Relaxed structures from a DFT study of NH3 adsorbed on GaAs(100)-(2×2), ending in As dimers with one H each

They can include metastable forms and reference structures, such as a clean host or a free molecule. Learned potentials proposed many of the starting structures, and made any amorphous part.

A slab (As40Ga32H11N), relaxed in r2SCAN+rVV10 with the first 36 atoms held:
84
Lattice="11.2952 0 0 0 11.2952 0 0 0 31" pbc="T T F"
H 3.93 3.989 5
H 10.189 4.482 5
H 9.578 9.637 5
H 4.541 10.13 5
As 6.582 0.918 6.049
As 1.889 1.906 6.049
As 0.935 6.565 6.049
As 7.537 7.554 6.049
As 3.645 3.647 6.444
As 10.473 4.824 6.444
As 9.293 9.295 6.444
As 4.826 10.472 6.444
Ga 2.819 0.202 7.573
Ga 5.653 2.621 7.573
Ga 0.199 2.83 7.589
Ga 2.625 5.642 7.589
Ga 8.466 5.85 7.573
Ga 0.005 8.269 7.573
Ga 5.846 8.477 7.589
Ga 8.273 11.289 7.589
As 9.883 1.412 8.899
As 7.059 4.236 8.864
As 4.236 7.059 8.899
As 1.412 9.883 8.864
As 4.236 1.412 9.125
As 9.883 7.059 9.125
As 1.412 4.236 9.158
As 7.059 9.883 9.158
Ga 0 0 10.434
Ga 5.648 0 10.434
Ga 2.824 2.824 10.434
Ga 8.471 2.824 10.434
Ga 0 5.648 10.434
Ga 5.648 5.648 10.434
Ga 2.824 8.471 10.434
Ga 8.471 8.471 10.434
As 4.287 4.194 11.84
As 9.833 4.277 11.841
As 9.934 9.841 11.837
As 4.184 9.927 11.838
As 1.452 1.364 11.851
As 7.02 1.461 11.854
As 7.1 7.01 11.854
As 1.371 7.109 11.852
Ga 8.501 0.009 13.116
Ga 11.268 2.814 13.119
Ga 2.849 5.655 13.115
Ga 5.621 8.466 13.113
Ga 5.649 2.849 13.399
Ga 8.47 5.623 13.4
Ga 0.007 8.502 13.397
Ga 2.814 11.266 13.396
As 1.411 4.236 14.437
As 7.06 9.885 14.433
As 9.902 1.392 14.495
As 4.226 7.07 14.487
As 4.23 1.41 14.863
As 7.061 4.234 14.904
As 9.886 7.065 14.865
As 1.411 9.884 14.905
Ga 11.283 0.212 16.142
Ga 8.505 2.577 16.088
Ga 2.585 2.86 16.064
Ga 0.237 5.615 16.063
Ga 5.617 5.89 16.091
Ga 2.837 8.246 16.115
Ga 8.232 8.51 16.062
Ga 5.886 11.264 16.058
As 10.474 3.654 17.214
As 3.644 4.82 17.215
As 4.842 9.29 17.216
As 9.273 10.477 17.228
As 7.533 0.917 17.621
As 0.924 1.932 17.629
As 1.902 6.546 17.623
As 6.582 7.557 17.621
H 10.156 4.007 18.649
H 3.961 4.47 18.652
H 4.56 9.65 18.66
N 1.25 9.845 18.731
H 9.551 10.117 18.671
H 2.221 9.755 19.009
H 0.779 9.031 19.112
H 0.886 10.658 19.218

A slab (As40Ga32H11N), relaxed in r2SCAN+rVV10 with the first 36 atoms held:
84
Lattice="11.2952 0 0 0 11.2952 0 0 0 31" pbc="T T F"
H 3.93 3.989 5
H 10.189 4.482 5
H 9.578 9.637 5
H 4.541 10.13 5
As 6.582 0.918 6.049
As 1.889 1.906 6.049
As 0.935 6.565 6.049
As 7.537 7.554 6.049
As 3.645 3.647 6.444
As 10.473 4.824 6.444
As 9.293 9.295 6.444
As 4.826 10.472 6.444
Ga 2.819 0.202 7.573
Ga 5.653 2.621 7.573
Ga 0.199 2.83 7.589
Ga 2.625 5.642 7.589
Ga 8.466 5.85 7.573
Ga 0.005 8.269 7.573
Ga 5.846 8.477 7.589
Ga 8.273 11.289 7.589
As 9.883 1.412 8.899
As 7.059 4.236 8.864
As 4.236 7.059 8.899
As 1.412 9.883 8.864
As 4.236 1.412 9.125
As 9.883 7.059 9.125
As 1.412 4.236 9.158
As 7.059 9.883 9.158
Ga 0 0 10.434
Ga 5.648 0 10.434
Ga 2.824 2.824 10.434
Ga 8.471 2.824 10.434
Ga 0 5.648 10.434
Ga 5.648 5.648 10.434
Ga 2.824 8.471 10.434
Ga 8.471 8.471 10.434
As 4.286 4.196 11.841
As 9.832 4.278 11.84
As 9.935 9.839 11.838
As 4.186 9.925 11.837
As 1.453 1.362 11.852
As 7.019 1.462 11.853
As 7.099 7.01 11.855
As 1.372 7.108 11.852
Ga 8.497 0.005 13.112
Ga 11.271 2.817 13.114
Ga 2.852 5.659 13.12
Ga 5.618 8.462 13.118
Ga 5.649 2.849 13.399
Ga 8.47 5.623 13.4
Ga 0.009 8.5 13.397
Ga 2.817 11.263 13.396
As 1.413 4.235 14.436
As 7.06 9.882 14.434
As 9.89 1.404 14.483
As 4.214 7.082 14.498
As 4.234 1.405 14.862
As 7.058 4.238 14.904
As 9.889 7.061 14.866
As 1.412 9.881 14.905
Ga 11.278 0.226 16.108
Ga 8.501 2.582 16.09
Ga 2.59 2.856 16.059
Ga 0.242 5.61 16.066
Ga 5.613 5.896 16.088
Ga 8.234 8.505 16.061
Ga 5.887 11.258 16.061
Ga 2.832 8.258 16.151
As 10.476 3.648 17.215
As 3.648 4.814 17.213
As 4.845 9.292 17.229
As 9.278 10.48 17.218
As 7.537 0.916 17.621
As 0.925 1.923 17.616
As 1.904 6.533 17.634
As 6.584 7.557 17.622
H 3.967 4.457 18.648
H 10.161 3.996 18.653
H 4.572 9.66 18.671
N 1.438 9.771 18.729
H 9.569 10.13 18.662
H 0.584 9.275 18.959
H 1.325 10.718 19.081
H 2.169 9.333 19.279

A slab (As40Ga32H11N), relaxed in r2SCAN+rVV10 with the first 36 atoms held:
84
Lattice="11.2952 0 0 0 11.2952 0 0 0 31" pbc="T T F"
H 3.93 3.989 5
H 10.189 4.482 5
H 9.578 9.637 5
H 4.541 10.13 5
As 6.582 0.918 6.049
As 1.889 1.906 6.049
As 0.935 6.565 6.049
As 7.537 7.554 6.049
As 3.645 3.647 6.444
As 10.473 4.824 6.444
As 9.293 9.295 6.444
As 4.826 10.472 6.444
Ga 2.819 0.202 7.573
Ga 5.653 2.621 7.573
Ga 0.199 2.83 7.589
Ga 2.625 5.642 7.589
Ga 8.466 5.85 7.573
Ga 0.005 8.269 7.573
Ga 5.846 8.477 7.589
Ga 8.273 11.289 7.589
As 9.883 1.412 8.899
As 7.059 4.236 8.864
As 4.236 7.059 8.899
As 1.412 9.883 8.864
As 4.236 1.412 9.125
As 9.883 7.059 9.125
As 1.412 4.236 9.158
As 7.059 9.883 9.158
Ga 0 0 10.434
Ga 5.648 0 10.434
Ga 2.824 2.824 10.434
Ga 8.471 2.824 10.434
Ga 0 5.648 10.434
Ga 5.648 5.648 10.434
Ga 2.824 8.471 10.434
Ga 8.471 8.471 10.434
As 4.289 4.191 11.838
As 9.834 4.276 11.837
As 9.934 9.842 11.841
As 4.185 9.925 11.839
As 1.452 1.362 11.854
As 7.021 1.459 11.851
As 7.102 7.008 11.852
As 1.371 7.109 11.853
Ga 8.501 0.011 13.121
Ga 11.264 2.812 13.118
Ga 2.85 5.651 13.11
Ga 5.625 8.465 13.112
Ga 5.658 2.85 13.396
Ga 8.466 5.614 13.395
Ga 0.002 8.496 13.399
Ga 2.822 11.269 13.399
As 1.414 4.232 14.431
As 7.064 9.879 14.435
As 9.858 1.437 14.5
As 4.242 7.052 14.481
As 4.244 1.41 14.864
As 7.061 4.232 14.904
As 9.884 7.05 14.862
As 1.411 9.885 14.904
Ga 11.261 0.249 16.084
Ga 2.588 2.854 16.056
Ga 0.242 5.605 16.061
Ga 5.631 5.875 16.102
Ga 2.854 8.228 16.09
Ga 8.24 8.499 16.059
Ga 5.89 11.253 16.064
Ga 8.478 2.614 16.161
As 10.498 3.641 17.232
As 3.632 4.829 17.212
As 4.83 9.292 17.216
As 9.299 10.457 17.212
As 7.552 0.876 17.634
As 0.942 1.905 17.619
As 1.891 6.56 17.619
As 6.574 7.566 17.616
H 9.617 10.101 18.647
H 10.227 4.012 18.673
N 7.133 4.108 18.675
H 3.924 4.474 18.655
H 4.517 9.64 18.654
H 6.234 3.646 18.766
H 7.022 5.038 19.068
H 7.766 3.6 19.283
